Relaxed surfaces of CoAlB2O6 (R-3)

Miller indices refer to the conventional cell with roughly a = 4.5 Å, c = 13.6 Å. A slab's termination, or an adsorbate's site, needn't be the most stable one. Unless it was free, the lattice is the bulk crystal's, which may come from another functional.

A (10-14) slab (4 Al, 8 B, 4 Co and 24 O atoms), relaxed in r2SCAN:
40
Lattice="4.4612 0 0 0 6.8865 0 0 0 23.2987" pbc="T T F"
O 3.637 2.473 7.034
O 0.704 5.872 7.043
O 1.302 3.357 7.697
B 4.363 3.361 7.723
B 0.007 6.793 7.731
O 3.067 6.843 7.688
Al 2.286 1.698 7.932
Co 2.157 5.109 7.867
O 0.696 0.838 8.536
O 3.747 4.26 8.609
O 2.906 1.915 9.647
O 1.528 5.39 9.589
Al 4.438 4.541 10.332
O 3.609 6.268 10.337
Co 0.015 1.098 10.353
O 0.854 2.838 10.372
B 2.225 2.817 10.429
B 2.239 6.296 10.355
O 1.556 0.27 11.172
O 2.916 3.733 11.174
O 3.775 1.37 12.124
O 0.675 4.833 12.127
B 0.006 2.286 12.87
O 1.377 2.265 12.927
Co 2.216 4.005 12.945
B 4.453 5.693 12.944
Al 2.254 0.562 12.967
O 3.083 5.721 12.962
O 3.786 3.188 13.652
O 0.702 6.6 13.71
O 2.945 0.843 14.69
O 1.534 4.265 14.762
Al 4.406 3.405 15.367
Co 0.074 6.881 15.432
O 0.928 1.745 15.601
B 2.328 1.742 15.576
O 3.625 5.146 15.611
B 2.223 5.196 15.568
O 3.055 2.63 16.265
O 1.527 6.117 16.256

A (2-1-16) slab (7 Al, 14 B, 7 Co and 42 O atoms), relaxed in r2SCAN:
70
Lattice="6.8865 0 0 -2.89 7.1662 0 0 0 27.1609" pbc="T T F"
O 4.124 1.173 7.692
B 3.251 0.177 8.042
O 1.902 0.59 8.011
O 1.937 3.499 8.544
O 0.722 6.13 8.523
Co 1.096 1.902 8.768
O -0.591 2.835 8.914
Al 4.74 1.993 9.035
O -1.654 4.912 9.17
B 2.771 3.932 9.496
B -0.62 4.132 9.464
O 2.821 5.236 9.983
O 3.662 2.986 10.082
O 4.948 0.587 10.172
Co 1.098 6.049 10.331
O 0.273 4.346 10.522
Al -2.349 5.836 10.498
O 1.315 1.86 10.655
O -0.692 6.83 10.663
B 2.23 0.935 11.144
B 5.756 0.91 11.226
O 5.738 2.216 11.661
O 3.743 7.125 11.676
Al 0.547 3.064 11.93
O 4.794 4.696 11.887
Co 3.962 2.99 11.987
O 3.143 1.268 12.121
O 2.26 3.822 12.271
O 1.389 6.028 12.314
B -1.186 5.063 12.85
B 2.282 5.105 12.789
O -0.257 4.156 13.275
O -1.162 6.355 13.309
O 0.836 1.739 13.359
Co 0 0 13.58
Al 3.443 0 13.58
O 3.161 5.427 13.802
O 5.158 0.811 13.852
O 4.253 3.01 13.886
B 5.182 2.103 14.311
B 1.715 2.061 14.372
O 2.608 1.138 14.847
O 1.737 3.345 14.89
O 0.854 5.898 15.04
Al 3.449 4.102 15.231
Co 0.035 4.176 15.174
O -0.798 2.471 15.274
O 0.254 0.041 15.485
O -1.741 4.951 15.5
B -1.759 6.256 15.935
B 1.767 6.231 16.017
O 4.689 0.336 16.498
O 2.681 5.306 16.506
O 3.724 2.82 16.639
Al 6.346 1.33 16.663
Co 2.898 1.117 16.83
O -0.952 6.58 16.989
O 0.334 4.18 17.079
O 1.175 1.93 17.178
B 4.617 3.035 17.697
B 1.226 3.234 17.665
O 5.65 2.254 17.991
Al -0.744 5.173 18.126
O 4.587 4.331 18.247
Co 2.9 5.264 18.393
O 3.274 1.036 18.638
O 2.059 3.667 18.617
O 2.095 6.576 19.15
B 0.746 6.989 19.119
O -0.128 5.993 19.469

A (10-17) slab (6 Al, 12 B, 6 Co and 36 O atoms), relaxed in r2SCAN with the first 23 atoms held:
60
Lattice="4.4612 0 0 -2.2306 10.1072 0 0 0 24.7024" pbc="T T F"
O -0.696 7.384 10.504
Co 0 0 10.604
O 2.927 2.723 10.704
O 1.375 8.433 11.036
B 0 8.454 11.018
O 0.679 4.044 11.374
Al 2.231 6.777 11.478
O -0.679 9.509 11.581
B 0 5.099 11.938
O 3.086 5.12 11.919
O 3.765 0.723 12.251
Co 2.231 3.446 12.351
O 0.696 6.169 12.451
B 0 1.793 12.765
O 1.375 1.772 12.783
O -1.552 7.49 13.121
Al 2.231 0.115 13.225
O 3.782 2.848 13.328
B 2.231 8.545 13.685
O 0.855 8.566 13.666
O 1.534 4.169 13.998
Co 0 6.892 14.098
O -1.534 9.615 14.198
O 3.544 0.358 7.007
O 1.25 1.202 7.366
B -0.124 1.33 7.427
Co 2.11 2.849 7.47
O 3.873 2.568 7.945
O -1.497 7.174 7.891
Al 0.032 9.912 8.137
O 0.855 8.248 8.302
B 2.256 8.216 8.364
O 1.476 4.012 8.74
Co -0.037 6.673 8.91
O -1.548 9.316 8.923
O -0.872 4.967 9.209
B 2.223 5.049 9.262
O 2.906 0.593 9.663
Al -0.007 3.342 9.77
O 1.555 6.079 9.848
O 0.856 1.68 10.116
B 2.226 1.658 10.216
B 2.237 5.219 14.521
O -0.858 5.236 14.552
O 2.921 0.777 14.835
O 1.561 6.309 15.04
Al -0.015 3.549 15.171
O 0.881 1.866 15.463
B 2.274 1.863 15.457
O -0.655 7.702 15.693
Co 0.055 0.219 15.774
O 2.955 2.891 15.907
B 0.007 8.775 16.292
O 1.399 8.726 16.398
Al 2.263 7.073 16.582
O 0.457 4.344 16.7
O -0.721 9.804 16.765
B 0.135 5.468 17.323
O -1.089 6.065 17.557
O 1.074 6.376 17.743

A (01-12) slab (4 Al, 8 B, 4 Co and 24 O atoms), relaxed in r2SCAN:
40
Lattice="4.4612 0 0 0 5.2461 0 0 0 27.509" pbc="T T F"
O 3.392 4.206 7.18
B 0.195 4.164 7.56
O 1.065 0.041 7.826
O 0.856 3.002 7.974
Al 2.304 4.052 8.596
Co 0.035 1.392 8.713
O 2.972 2.374 9.305
O 3.707 5.094 9.493
O 0.893 1.765 10.342
B 2.277 1.784 10.337
O 1.378 4.418 10.377
B 0.008 4.468 10.448
O 2.922 1.262 11.435
O 3.788 3.827 11.456
Al 0.002 2.174 12.079
Co 2.231 4.795 12.065
O 0.679 0.504 12.704
O 1.533 3.121 12.724
B 4.459 5.143 13.738
O 3.606 2.544 13.754
B 2.233 2.563 13.771
O 3.086 5.163 13.755
O 1.552 1.956 14.805
O 0.698 4.586 14.785
Al 2.228 0.286 15.43
Co 4.461 2.912 15.444
O 3.77 1.199 16.074
O 2.904 3.879 16.053
B 2.222 3.239 17.061
O 0.853 3.288 17.132
O 1.338 0.695 17.167
B 4.415 0.677 17.172
O 2.985 2.613 18.016
O 3.72 0.086 18.204
Co 2.196 1.068 18.797
Al 4.388 3.654 18.913
O 1.375 4.705 19.535
O 1.165 2.419 19.683
B 2.036 3.543 19.949
O 3.3 3.5 20.329
